Relaxed structures from a DFT study of the Σ43 (335)[1-10] symmetric tilt grain boundary in CsCl-type IrAl

They can include metastable forms and reference structures, such as a clean host or a free molecule. Learned potentials proposed many of the starting structures, and made any amorphous part.

One form of the boundary (54 Al and 54 Ir atoms), relaxed in r2SCAN:
108
Lattice="4.2336 0 0 2.1168 13.8808 0 0 0 25.3736" pbc="T T T"
Ir 4.234 10.38 0.126
Al 4.234 12.908 0.342
Ir 2.117 1.566 0.424
Al 2.117 4.139 0.575
Ir 2.117 6.769 0.871
Al 2.117 9.402 1.316
Ir 2.117 11.934 1.527
Al 4.234 0.596 1.648
Ir 4.234 3.155 1.704
Al 4.234 5.742 1.878
Ir 4.234 8.402 2.275
Al 4.234 10.913 2.821
Ir 4.234 13.504 2.881
Al 2.117 2.213 2.95
Ir 2.117 4.778 3.005
Al 2.117 7.474 3.441
Ir 2.117 9.922 3.92
Ir 4.234 1.283 4.083
Al 4.234 3.854 4.145
Al 2.117 12.515 4.08
Ir 4.234 6.414 4.194
Al 2.117 0.329 5.453
Ir 2.117 2.926 5.453
Al 2.117 5.548 5.453
Al 4.234 8.888 5.453
Ir 4.234 11.596 5.453
Ir 4.234 6.414 6.711
Ir 4.234 1.283 6.822
Al 4.234 3.854 6.76
Al 2.117 12.515 6.825
Ir 2.117 9.922 6.985
Al 2.117 7.474 7.464
Ir 2.117 4.778 7.9
Al 2.117 2.213 7.955
Ir 4.234 13.504 8.025
Al 4.234 10.913 8.084
Ir 4.234 8.402 8.63
Al 4.234 5.742 9.027
Ir 4.234 3.155 9.201
Al 4.234 0.596 9.257
Ir 2.117 11.934 9.378
Al 2.117 9.402 9.589
Ir 2.117 6.769 10.034
Al 2.117 4.139 10.33
Ir 2.117 1.566 10.481
Al 4.234 12.908 10.563
Ir 4.234 10.38 10.779
Al 4.234 7.773 11.077
Ir 4.234 5.122 11.448
Al 4.234 2.542 11.68
Ir 0 0 11.796
Al 2.117 11.339 11.912
Ir 2.117 8.759 12.144
Al 2.117 6.108 12.514
Ir 2.117 3.5 12.813
Al 2.117 0.973 13.028
Ir 4.234 12.315 13.111
Al 4.234 9.742 13.261
Ir 4.234 7.112 13.557
Al 4.234 4.479 14.003
Ir 4.234 1.947 14.214
Al 2.117 13.285 14.335
Ir 2.117 10.726 14.391
Al 2.117 8.139 14.565
Ir 2.117 5.478 14.962
Al 2.117 2.968 15.507
Ir 2.117 0.377 15.567
Al 4.234 11.668 15.637
Ir 4.234 9.103 15.692
Al 4.234 6.407 16.128
Ir 4.234 3.959 16.607
Al 4.234 1.366 16.767
Al 2.117 10.027 16.832
Ir 2.117 12.597 16.77
Ir 2.117 7.467 16.881
Ir 2.117 2.285 18.139
Al 2.117 4.993 18.139
Al 4.234 8.333 18.139
Ir 4.234 10.955 18.139
Al 4.234 13.552 18.139
Ir 2.117 7.467 19.398
Al 2.117 10.027 19.446
Al 4.234 1.366 19.512
Ir 2.117 12.597 19.509
Ir 4.234 3.959 19.672
Al 4.234 6.407 20.15
Ir 4.234 9.103 20.587
Al 4.234 11.668 20.642
Ir 2.117 0.377 20.711
Al 2.117 2.968 20.771
Ir 2.117 5.478 21.317
Al 2.117 8.139 21.714
Ir 2.117 10.726 21.887
Al 2.117 13.285 21.944
Ir 4.234 1.947 22.065
Al 4.234 4.479 22.276
Ir 4.234 7.112 22.721
Al 4.234 9.742 23.017
Ir 4.234 12.315 23.168
Al 2.117 0.973 23.25
Ir 2.117 3.5 23.466
Al 2.117 6.108 23.764
Ir 2.117 8.759 24.135
Al 2.117 11.339 24.366
Ir 0 0 24.483
Al 4.234 2.542 24.599
Ir 4.234 5.122 24.831
Al 4.234 7.773 25.201

One form of the boundary (106 Al and 106 Ir atoms), relaxed in r2SCAN:
212
Lattice="8.4672 0 0 -2.1168 13.8808 0 0 0 24.9535" pbc="T T T"
Al 3.175 2.78 0.253
Al 7.409 2.78 0.252
Ir 3.177 5.371 0.414
Ir 7.407 5.372 0.413
Al -1.057 7.931 0.497
Al 3.174 7.931 0.496
Ir -1.056 10.484 0.689
Ir 3.173 10.49 0.681
Al -1.057 13.071 0.973
Al 3.173 13.073 0.971
Ir 1.061 1.792 1.348
Ir 5.289 1.793 1.344
Al 1.058 4.383 1.602
Al 5.293 4.38 1.598
Ir 1.059 6.948 1.71
Ir 5.292 6.943 1.706
Al 1.058 9.524 1.849
Al 5.292 9.518 1.821
Ir 1.058 12.117 2.098
Ir 5.292 12.112 2.079
Al 7.409 0.821 2.448
Al 3.175 0.819 2.465
Ir 3.175 3.415 2.729
Ir 7.408 3.418 2.725
Al 3.173 5.962 2.919
Al 7.411 5.961 2.92
Ir -1.063 8.514 2.994
Ir 3.179 8.518 2.99
Al -1.05 11.105 3.147
Al 3.166 11.106 3.146
Ir -1.057 13.721 3.506
Ir 3.174 13.721 3.505
Al 1.068 2.421 3.918
Al 5.282 2.42 3.916
Ir 1.06 4.977 4.102
Ir 5.29 4.974 4.098
Al 1.058 7.561 4.212
Al 5.292 7.559 4.197
Ir 5.292 10.133 4.247
Ir 1.059 10.127 4.292
Al 5.292 12.804 4.689
Al 1.058 12.763 4.771
Ir 3.175 1.413 5.013
Ir 7.408 1.445 4.974
Al 3.173 3.963 5.376
Al 7.411 3.974 5.373
Ir 3.178 6.568 5.409
Ir 7.406 6.567 5.411
Al -1.044 9.162 5.481
Al 3.16 9.161 5.481
Ir -1.119 11.717 5.545
Ir 3.235 11.717 5.544
Al 1.014 0.433 6.073
Al 5.336 0.427 6.071
Ir 1.054 2.94 6.51
Ir 5.295 2.93 6.51
Al 1.059 5.623 6.596
Al 5.291 5.576 6.598
Ir 5.292 8.229 6.588
Ir 1.057 8.282 6.601
Al 5.292 10.88 6.677
Ir 1.058 11.236 6.899
Al 3.174 1.861 7.853
Al 7.409 1.882 7.893
Ir 3.173 4.636 7.925
Ir 7.412 4.633 7.93
Al -1.054 7.254 7.943
Al 3.171 7.253 7.942
Ir -1.134 9.8 7.943
Ir 3.251 9.799 7.943
Al -1.045 12.376 7.891
Al 3.161 12.375 7.892
Ir 1.059 13.344 8.878
Ir 5.292 13.318 8.888
Al 1.059 10.725 9.197
Al 5.292 10.771 9.213
Al 1.06 5.579 9.292
Al 5.291 5.593 9.299
Ir 1.059 8.191 9.298
Ir 5.292 8.205 9.298
Ir 1.055 3.012 9.421
Ir 5.295 3.018 9.423
Al 1.058 0.514 9.715
Al 5.293 0.517 9.715
Ir -1.059 11.714 10.292
Ir 3.176 11.715 10.293
Al -1.061 9.143 10.406
Al 3.178 9.143 10.406
Al 3.176 3.965 10.517
Al 7.408 3.969 10.521
Ir 3.175 6.545 10.483
Ir 7.41 6.547 10.483
Ir 3.176 1.446 10.929
Ir 7.408 1.458 10.936
Al 1.059 12.733 11.297
Al 5.292 12.737 11.309
Ir 1.059 10.113 11.62
Ir 5.292 10.113 11.632
Al 1.059 7.529 11.7
Al 5.292 7.53 11.697
Ir 1.059 4.964 11.807
Ir 5.292 4.963 11.815
Al 1.059 2.406 11.987
Al 5.292 2.404 11.995
Ir -1.058 13.707 12.38
Ir 3.175 13.708 12.383
Al -1.058 11.101 12.729
Al 3.175 11.101 12.729
Ir -1.057 8.508 12.89
Ir 3.173 8.509 12.891
Al 3.176 5.95 12.973
Al 7.408 5.95 12.974
Ir 3.177 3.391 13.157
Ir 7.406 3.397 13.165
Al 3.177 0.808 13.448
Al 7.407 0.81 13.449
Ir 1.061 12.088 13.821
Ir 5.29 12.089 13.824
Al 1.058 9.501 14.074
Al 5.293 9.498 14.079
Ir 1.059 6.938 14.183
Ir 5.292 6.933 14.187
Al 1.058 4.363 14.298
Al 5.293 4.357 14.326
Ir 1.058 1.769 14.555
Ir 5.292 1.764 14.575
Al -1.058 13.06 14.925
Al 3.175 13.062 14.941
Ir -1.058 10.463 15.202
Ir 3.175 10.466 15.206
Al -1.06 7.92 15.396
Al 3.177 7.919 15.395
Ir 3.171 5.363 15.467
Ir 7.413 5.366 15.471
Al 3.184 2.775 15.623
Al 7.4 2.776 15.624
Ir 3.176 0.16 15.982
Ir 7.408 0.159 15.983
Al 1.068 11.461 16.393
Al 5.283 11.46 16.394
Ir 1.06 8.906 16.575
Ir 5.291 8.904 16.579
Ir 1.059 3.748 16.724
Al 1.058 6.321 16.674
Al 5.292 6.32 16.689
Ir 5.292 3.754 16.769
Al 1.059 1.077 17.166
Al 5.293 1.117 17.248
Ir -1.058 12.436 17.451
Ir 3.176 12.467 17.489
Al -1.06 9.907 17.849
Ir -1.055 7.314 17.888
Ir 3.173 7.313 17.885
Al 3.178 9.917 17.852
Ir 3.115 2.164 18.021
Ir 7.469 2.163 18.021
Al 3.19 4.72 17.958
Al 7.394 4.719 17.958
Al 5.337 13.447 18.55
Al 1.015 13.454 18.548
Ir 5.296 10.94 18.987
Ir 1.055 10.951 18.987
Ir 5.293 5.599 19.078
Ir 1.058 5.652 19.065
Al 1.059 8.305 19.074
Al 5.292 8.258 19.073
Al 1.058 3.001 19.153
Ir 5.292 2.645 19.376
Al 3.176 12.019 20.33
Al 3.189 1.506 20.368
Al 7.395 1.505 20.368
Ir 3.099 4.082 20.42
Ir 7.484 4.081 20.42
Al 3.179 6.628 20.419
Al 7.405 6.627 20.42
Ir -1.061 9.248 20.406
Ir 3.178 9.245 20.402
Al -1.059 11.999 20.37
Ir 5.291 0.536 21.355
Ir 1.059 0.563 21.365
Al 1.058 3.11 21.689
Al 5.292 3.156 21.673
Ir 1.059 5.676 21.775
Ir 5.291 5.69 21.774
Al 1.06 8.288 21.776
Al 5.291 8.302 21.769
Ir 1.055 10.863 21.9
Ir 5.295 10.869 21.897
Al 1.058 13.363 22.192
Al 5.292 13.366 22.192
Ir 3.175 2.166 22.77
Ir 7.409 2.167 22.769
Al 3.173 4.737 22.883
Al 7.411 4.737 22.883
Ir -1.059 7.334 22.96
Ir 3.176 7.335 22.96
Al -1.058 9.911 22.998
Al 3.175 9.916 22.994
Ir -1.058 12.423 23.412
Ir 3.175 12.435 23.406
Al 1.059 1.143 23.785
Al 5.292 1.148 23.774
Ir 1.059 3.768 24.109
Ir 5.292 3.767 24.097
Al 1.059 6.351 24.173
Al 5.292 6.351 24.176
Ir 1.059 8.918 24.292
Ir 5.292 8.916 24.284
Al 1.059 11.476 24.472
Al 5.291 11.474 24.464
Ir 3.175 0.172 24.86
Ir 7.409 0.174 24.856

One form of the boundary (54 Al and 54 Ir atoms), relaxed in r2SCAN:
108
Lattice="4.2336 0 0 2.1168 13.8808 0 0 0 25.3723" pbc="T T T"
Ir 3.175 0.818 0.077
Al 3.175 3.423 0.439
Ir 3.175 5.976 0.552
Al 3.175 8.505 0.69
Ir 3.175 11.059 0.83
Al 3.175 13.697 1.144
Ir 1.058 2.447 1.522
Al 1.058 4.973 1.824
Ir 5.292 7.532 1.873
Al 5.292 10.092 1.994
Ir 5.292 12.667 2.134
Al 3.175 1.488 2.671
Ir 3.175 3.982 3.012
Al 3.175 6.551 3.152
Ir 3.175 9.131 3.189
Al 3.175 11.728 3.293
Ir 1.058 0.442 3.529
Al 1.058 2.878 4.332
Ir 1.058 5.585 4.316
Al 5.292 8.183 4.363
Ir 5.292 10.793 4.374
Al 5.292 13.441 4.518
Al 3.175 4.6 5.69
Ir 3.175 7.263 5.704
Al 3.175 9.87 5.707
Ir 3.175 12.386 5.706
Ir 3.175 2.049 6.207
Al 5.292 13.353 6.922
Ir 1.058 5.636 7.128
Al 5.292 8.211 7.051
Ir 5.292 10.799 7.056
Al 1.058 3.006 7.237
Ir 1.058 0.466 7.833
Al 3.175 11.747 8.129
Ir 3.175 9.156 8.237
Al 3.175 6.592 8.262
Ir 3.175 4.042 8.46
Al 3.175 1.504 8.764
Ir 5.292 12.71 9.293
Al 5.292 10.117 9.44
Ir 5.292 7.563 9.548
Al 1.058 5.005 9.619
Ir 1.058 2.463 9.916
Al 3.175 13.735 10.27
Ir 3.175 11.093 10.595
Al 3.175 8.528 10.73
Ir 3.175 5.974 10.834
Al 3.175 3.434 11.006
Ir 3.175 0.84 11.349
Al 5.292 12.068 11.731
Ir 5.292 9.496 11.933
Al 5.292 6.949 12.05
Ir 1.058 4.408 12.181
Al 1.058 1.831 12.399
Ir 3.175 13.063 12.763
Al 3.175 10.458 13.125
Ir 3.175 7.905 13.238
Al 3.175 5.375 13.376
Ir 3.175 2.822 13.516
Al 3.175 0.184 13.83
Ir 5.292 11.434 14.208
Al 5.292 8.908 14.51
Ir 1.058 6.348 14.559
Al 1.058 3.789 14.68
Ir 1.058 1.213 14.82
Al 3.175 12.393 15.357
Ir 3.175 9.899 15.698
Al 3.175 7.33 15.838
Ir 3.175 4.75 15.875
Al 3.175 2.153 15.979
Ir 5.292 13.439 16.215
Al 1.058 5.698 17.049
Ir 5.292 8.296 17.002
Al 5.292 11.002 17.019
Ir 1.058 3.087 17.06
Al 1.058 0.439 17.204
Ir 3.175 1.495 18.392
Al 3.175 4.01 18.393
Ir 3.175 6.618 18.39
Al 3.175 9.281 18.376
Ir 3.175 11.832 18.893
Al 1.058 0.527 19.608
Ir 1.058 3.081 19.742
Al 1.058 5.669 19.737
Ir 5.292 8.244 19.814
Al 5.292 10.874 19.923
Ir 5.292 13.415 20.519
Al 3.175 2.134 20.816
Ir 3.175 4.725 20.923
Al 3.175 7.288 20.948
Ir 3.175 9.838 21.146
Al 3.175 12.377 21.45
Ir 1.058 1.171 21.979
Al 1.058 3.764 22.126
Ir 1.058 6.318 22.234
Al 5.292 8.875 22.305
Ir 5.292 11.418 22.602
Al 3.175 0.146 22.956
Ir 3.175 2.788 23.281
Al 3.175 5.353 23.416
Ir 3.175 7.906 23.52
Al 3.175 10.447 23.693
Ir 3.175 13.041 24.035
Al 1.058 1.813 24.417
Ir 1.058 4.384 24.619
Al 1.058 6.932 24.737
Ir 5.292 9.472 24.867
Al 5.292 12.05 25.085

One form of the boundary (54 Al and 54 Ir atoms), relaxed in r2SCAN:
108
Lattice="4.2336 0 0 2.1168 13.8808 0 0 0 25.4378" pbc="T T T"
Al 4.234 8.739 0.237
Ir 4.234 11.314 0.475
Al 4.234 13.841 0.615
Ir 2.117 2.504 0.736
Al 2.117 5.089 0.885
Ir 2.117 7.716 1.249
Al 2.117 10.327 1.618
Ir 2.117 12.868 1.83
Al 4.234 1.535 1.933
Ir 4.234 4.107 2.034
Al 4.234 6.72 2.307
Ir 4.234 9.343 2.708
Al 4.234 11.903 3.027
Ir 2.117 0.565 3.124
Al 2.117 3.128 3.214
Ir 2.117 5.732 3.354
Al 2.117 8.375 3.826
Ir 2.117 10.936 4.167
Ir 4.234 2.159 4.412
Al 2.117 13.483 4.398
Al 4.234 4.733 4.481
Ir 4.234 7.347 4.777
Al 4.234 9.961 5.364
Al 2.117 1.227 5.61
Ir 2.117 3.794 5.598
Ir 4.234 12.533 5.552
Al 2.117 6.339 5.799
Ir 2.117 8.978 6.348
Ir 4.234 5.304 6.864
Ir 4.234 0.3 6.954
Al 4.234 2.849 6.962
Al 2.117 11.526 6.985
Al 4.234 7.748 7.375
Ir 2.117 6.725 8.171
Al 2.117 1.341 8.315
Ir 2.117 3.929 8.317
Ir 4.234 12.631 8.398
Al 4.234 10.133 8.541
Al 4.234 4.998 9.33
Ir 4.234 2.254 9.499
Al 2.117 13.574 9.548
Ir 2.117 11.012 9.726
Al 2.117 8.4 9.912
Ir 2.117 5.707 10.579
Al 2.117 3.198 10.686
Ir 2.117 0.65 10.815
Al 4.234 11.987 10.911
Ir 4.234 9.408 11.085
Al 4.234 6.834 11.384
Ir 4.234 4.143 11.859
Al 4.234 1.618 11.998
Al 2.117 10.397 12.236
Ir 2.117 12.971 12.155
Ir 2.117 7.811 12.536
Al 2.117 5.141 12.956
Ir 2.117 2.567 13.194
Al 2.117 0.04 13.334
Ir 4.234 11.376 13.455
Al 4.234 8.791 13.604
Ir 4.234 6.165 13.968
Al 4.234 3.554 14.337
Ir 4.234 1.013 14.548
Al 2.117 12.345 14.652
Ir 2.117 9.774 14.753
Al 2.117 7.161 15.026
Ir 2.117 4.538 15.427
Al 2.117 1.978 15.746
Ir 4.234 13.315 15.843
Al 4.234 10.753 15.933
Ir 4.234 8.148 16.072
Al 4.234 5.505 16.545
Ir 4.234 2.944 16.885
Al 4.234 0.397 17.116
Ir 2.117 11.722 17.131
Al 2.117 9.148 17.2
Ir 2.117 6.533 17.496
Al 2.117 3.92 18.083
Ir 2.117 1.348 18.271
Ir 4.234 10.086 18.317
Al 4.234 12.654 18.329
Al 4.234 7.542 18.518
Ir 4.234 4.902 19.066
Ir 2.117 8.577 19.583
Al 4.234 2.355 19.704
Al 2.117 11.031 19.681
Ir 2.117 13.581 19.673
Al 2.117 6.133 20.094
Ir 4.234 7.156 20.89
Ir 4.234 9.951 21.036
Al 4.234 12.54 21.034
Ir 2.117 1.25 21.117
Al 2.117 3.747 21.26
Al 2.117 8.883 22.049
Ir 2.117 11.627 22.218
Al 4.234 0.307 22.267
Ir 4.234 2.869 22.445
Al 4.234 5.481 22.631
Ir 4.234 8.174 23.298
Al 4.234 10.683 23.405
Ir 4.234 13.231 23.534
Al 2.117 1.894 23.63
Ir 2.117 4.473 23.804
Al 2.117 7.047 24.103
Ir 2.117 9.738 24.578
Al 2.117 12.263 24.717
Ir 4.234 0.91 24.874
Al 4.234 3.484 24.955
Ir 4.234 6.07 25.255

The cleaved cell (54 Al and 54 Ir atoms), relaxed in r2SCAN:
108
Lattice="4.2336 0 0 2.1168 13.8808 0 0 0 38.3736" pbc="T T F"
Al 2.118 5.427 6.973
Al 2.118 0.243 7.345
Ir 2.118 2.825 7.286
Al 4.234 8.918 7.664
Ir 4.234 11.552 7.685
Ir 4.234 6.374 8.025
Al 4.234 3.814 8.067
Ir 4.234 1.216 8.445
Al 2.118 12.553 8.464
Ir 2.118 9.925 8.82
Al 2.118 7.435 8.889
Ir 2.118 4.795 9.448
Al 2.118 2.228 9.626
Ir 4.234 13.541 9.859
Al 4.234 10.948 9.999
Ir 4.234 8.35 10.243
Al 4.234 5.774 10.454
Ir 4.234 3.21 10.784
Al 4.234 0.644 10.91
Ir 2.118 11.968 11.166
Al 2.118 9.365 11.263
Ir 2.118 6.761 11.608
Al 2.118 4.167 11.896
Ir 2.118 1.599 12.145
Al 4.234 12.929 12.309
Ir 4.234 10.344 12.488
Al 4.234 7.733 12.691
Ir 4.234 5.149 13.023
Al 4.234 2.58 13.274
Ir 4.234 0.037 13.504
Al 2.118 11.342 13.606
Ir 2.118 8.739 13.796
Al 2.118 6.11 14.102
Ir 2.118 3.525 14.422
Al 2.118 1.002 14.688
Ir 4.234 12.321 14.805
Al 4.234 9.726 14.932
Ir 4.234 7.109 15.185
Al 4.234 4.497 15.592
Ir 4.234 1.974 15.862
Al 2.118 13.3 16.003
Ir 2.118 10.718 16.06
Al 2.118 8.122 16.209
Ir 2.118 5.483 16.58
Al 2.118 2.983 17.137
Ir 2.118 0.391 17.233
Ir 4.234 9.09 17.348
Al 4.234 11.666 17.303
Al 4.234 6.4 17.749
Ir 4.234 3.957 18.244
Al 4.234 1.377 18.415
Ir 2.118 12.598 18.424
Ir 2.118 7.449 18.528
Al 2.118 10.015 18.489
Ir 2.118 2.3 19.803
Al 2.118 4.987 19.807
Al 4.234 8.326 19.789
Ir 4.234 10.953 19.793
Al 4.234 13.561 19.792
Ir 2.118 7.469 21.039
Al 2.118 10.03 21.094
Al 4.234 1.384 21.169
Ir 2.118 12.609 21.15
Ir 4.234 3.968 21.333
Al 4.234 6.417 21.832
Ir 4.234 9.101 22.232
Ir 2.118 0.397 22.349
Al 4.234 11.677 22.284
Al 2.118 2.991 22.454
Ir 2.118 5.499 22.982
Al 2.118 8.129 23.363
Ir 2.118 10.728 23.516
Al 2.118 13.303 23.576
Ir 4.234 1.973 23.719
Al 4.234 4.507 23.975
Ir 4.234 7.12 24.393
Al 4.234 9.739 24.661
Ir 4.234 12.335 24.779
Al 2.118 1.01 24.906
Ir 2.118 3.542 25.131
Al 2.118 6.112 25.465
Ir 2.118 8.744 25.766
Al 2.118 11.34 25.968
Ir 4.234 0.03 26.08
Al 4.234 2.589 26.283
Ir 4.234 5.149 26.536
Al 4.234 7.761 26.922
Ir 4.234 10.367 27.103
Al 4.234 12.944 27.33
Ir 2.118 1.627 27.42
Al 2.118 4.173 27.715
Ir 2.118 6.753 27.941
Al 2.118 9.347 28.261
Ir 2.118 11.957 28.393
Al 4.234 0.645 28.585
Ir 4.234 3.211 28.758
Al 4.234 5.778 29.065
Ir 4.234 8.361 29.364
Al 4.234 10.972 29.762
Ir 4.234 13.516 29.788
Al 2.118 2.222 30.101
Ir 2.118 4.754 30.171
Al 2.118 7.384 30.625
Ir 2.118 10.013 30.57
Ir 4.234 1.233 30.922
Al 2.118 12.552 30.924
Al 4.234 3.768 31.296
Ir 4.234 6.227 31.401

The cleaved cell (54 Al and 54 Ir atoms), relaxed in r2SCAN:
108
Lattice="4.2336 0 0 2.1168 13.8808 0 0 0 38.3736" pbc="T T F"
Ir 4.234 4.514 6.721
Al 4.234 2.107 6.77
Al 2.118 5.538 7.526
Ir 2.118 2.78 7.829
Al 2.118 0.241 8.053
Al 4.234 8.988 8.407
Ir 4.234 11.597 8.392
Ir 4.234 6.476 8.751
Al 4.234 3.858 9.007
Ir 4.234 1.248 9.199
Al 2.118 12.561 9.18
Al 2.118 7.474 9.614
Ir 2.118 9.968 9.557
Ir 2.118 4.82 10.13
Al 2.118 2.27 10.303
Ir 4.234 13.597 10.575
Al 4.234 10.998 10.717
Ir 4.234 8.394 10.97
Al 4.234 5.83 11.178
Ir 4.234 3.236 11.521
Al 4.234 0.673 11.679
Ir 2.118 12.013 11.882
Al 2.118 9.401 11.992
Ir 2.118 6.796 12.332
Al 2.118 4.215 12.609
Ir 2.118 1.646 12.864
Al 4.234 12.969 13.032
Ir 4.234 10.382 13.206
Al 4.234 7.771 13.418
Ir 4.234 5.184 13.741
Al 4.234 2.619 14.018
Ir 4.234 0.077 14.232
Al 2.118 11.378 14.328
Ir 2.118 8.777 14.521
Al 2.118 6.147 14.827
Ir 2.118 3.564 15.145
Al 2.118 1.042 15.414
Ir 4.234 12.357 15.524
Al 4.234 9.763 15.657
Ir 4.234 7.145 15.909
Al 4.234 4.536 16.319
Ir 4.234 2.011 16.589
Al 2.118 13.337 16.731
Ir 2.118 10.756 16.782
Al 2.118 8.159 16.933
Ir 2.118 5.52 17.303
Al 2.118 3.021 17.864
Ir 2.118 0.426 17.954
Al 4.234 11.702 18.028
Ir 4.234 9.127 18.072
Al 4.234 6.435 18.477
Ir 4.234 3.991 18.971
Al 4.234 1.412 19.144
Ir 2.118 12.636 19.149
Al 2.118 10.052 19.211
Ir 2.118 7.487 19.253
Ir 2.118 2.335 20.518
Al 2.118 5.019 20.538
Al 4.234 8.353 20.513
Ir 4.234 10.983 20.514
Al 4.234 13.595 20.517
Ir 2.118 7.49 21.765
Al 2.118 10.054 21.814
Al 4.234 1.42 21.901
Ir 2.118 12.636 21.873
Ir 4.234 3.997 22.063
Al 4.234 6.443 22.566
Ir 4.234 9.126 22.953
Al 4.234 11.707 23.002
Ir 2.118 0.434 23.064
Al 2.118 3.02 23.186
Ir 2.118 5.523 23.715
Al 2.118 8.153 24.086
Ir 2.118 10.754 24.235
Al 2.118 13.34 24.292
Ir 4.234 2.01 24.451
Al 4.234 4.539 24.731
Ir 4.234 7.147 25.118
Al 4.234 9.765 25.378
Ir 4.234 12.372 25.48
Al 2.118 1.043 25.626
Ir 2.118 3.567 25.871
Al 2.118 6.134 26.198
Ir 2.118 8.766 26.487
Al 2.118 11.374 26.675
Ir 4.234 0.066 26.79
Al 4.234 2.634 27.067
Ir 4.234 5.19 27.294
Al 4.234 7.779 27.656
Ir 4.234 10.396 27.805
Al 4.234 12.962 28.025
Ir 2.118 1.638 28.143
Al 2.118 4.196 28.429
Ir 2.118 6.792 28.66
Al 2.118 9.386 28.951
Ir 2.118 11.984 29.095
Al 4.234 0.674 29.317
Ir 4.234 3.227 29.545
Al 4.234 5.813 29.986
Ir 4.234 8.353 30.107
Al 4.234 10.975 30.473
Ir 4.234 13.522 30.466
Al 2.118 2.252 30.81
Ir 2.118 4.845 30.78
Al 2.118 7.387 31.202
Ir 2.118 9.981 31.264
Al 2.118 12.558 31.608
Ir 4.234 1.151 31.653
